Relaxed surfaces of MgMnO3 (R-3)

Miller indices refer to the conventional cell with roughly a = 4.9 Å, c = 13.7 Å. A slab's termination, or an adsorbate's site, needn't be the most stable one. Unless it was free, the lattice is the bulk crystal's, which may come from another functional.

A (0001) slab (6 Mg, 6 Mn and 18 O atoms, net moment 18 μB), relaxed in r2SCAN+U:
30
Lattice="4.9425 0 0 -2.4713 4.2804 0 0 0 27.3197" pbc="T T F"
Mg 0 0 7.754
O 1.878 0.029 7.989
O 3.978 1.612 7.989
O 1.557 2.639 7.989
Mn 0 2.854 8.981
Mn 2.471 1.427 9.109
O 0.829 1.558 10.117
O -1.537 2.784 10.117
O 0.708 4.219 10.117
Mg 0 0 11.059
Mg 0 2.854 11.703
O 1.502 0.097 12.595
O 4.108 1.252 12.595
O 1.804 2.931 12.595
Mn 2.471 1.427 13.534
Mn 0 0 13.786
O 3.306 0.175 14.725
O 0.969 1.33 14.725
O 3.138 2.776 14.725
Mg 0 2.854 15.617
Mg 2.471 1.427 16.261
O -0.708 1.488 17.203
O 1.537 2.923 17.203
O -0.829 4.149 17.203
Mn 0 0 18.211
Mn 0 2.854 18.339
O 0.593 1.398 19.331
O -1.557 3.068 19.331
O 0.964 4.095 19.331
Mg 2.471 1.427 19.566

A (10-17) slab (12 Mg, 12 Mn and 36 O atoms, net moment 36 μB), relaxed in r2SCAN+U:
60
Lattice="4.9425 0 0 -2.4713 10.9837 0 0 0 25.6747" pbc="T T F"
O -1.498 8.362 7.296
O 0.864 9.388 7.597
Mg 2.481 0.074 7.998
O 0.583 0.057 8.238
Mn -0.073 7.875 8.304
O -0.513 6.083 8.47
Mn 2.45 9.257 8.533
O 3.36 1.535 8.892
O 1.648 7.66 9.191
Mg 2.662 6.019 9.342
O 0.84 2.579 9.383
Mg -0.032 4.339 9.417
O -0.945 8.787 9.646
Mn -0.041 0.934 9.819
O 3.065 4.093 10.048
O 1.739 10.143 10.14
Mn 2.426 2.291 10.32
O 0.992 5.378 10.746
O 1.6 0.666 10.808
Mg 2.444 8.264 11.081
Mg 0.001 9.863 11.068
O 3.313 6.433 11.247
O 3.958 1.724 11.327
Mn 2.463 4.779 11.773
O 0.656 7.956 11.907
O 1.801 3.029 12.003
Mn 0.007 6.19 12.147
O -1.51 9.288 12.489
O -0.821 4.541 12.681
Mg -0.014 2.697 12.8
Mg 2.485 1.195 12.874
O 0.821 10.335 12.994
O 1.51 5.587 13.186
Mn -0.007 8.686 13.528
O 0.671 0.863 13.672
O -0.656 6.92 13.768
Mn 2.479 10.097 13.902
O 3.456 2.168 14.348
O 1.629 8.443 14.428
Mg -0.001 5.012 14.606
Mg 2.499 6.612 14.593
O 0.871 3.226 14.867
O -0.992 9.497 14.928
Mn 0.045 1.601 15.355
O 3.203 4.733 15.535
O 1.877 10.783 15.626
Mn 2.512 2.959 15.856
O 0.945 6.089 16.028
O 1.631 1.313 16.292
Mg 2.281 8.857 16.333
Mg 0.032 10.537 16.258
O 3.295 7.216 16.484
O 4.053 2.358 16.782
Mn 2.493 5.619 17.142
O 0.513 8.793 17.205
O 1.889 3.835 17.437
Mn 0.073 7.001 17.37
Mg -0.01 3.818 17.677
O -0.864 5.488 18.078
O 1.498 6.513 18.379
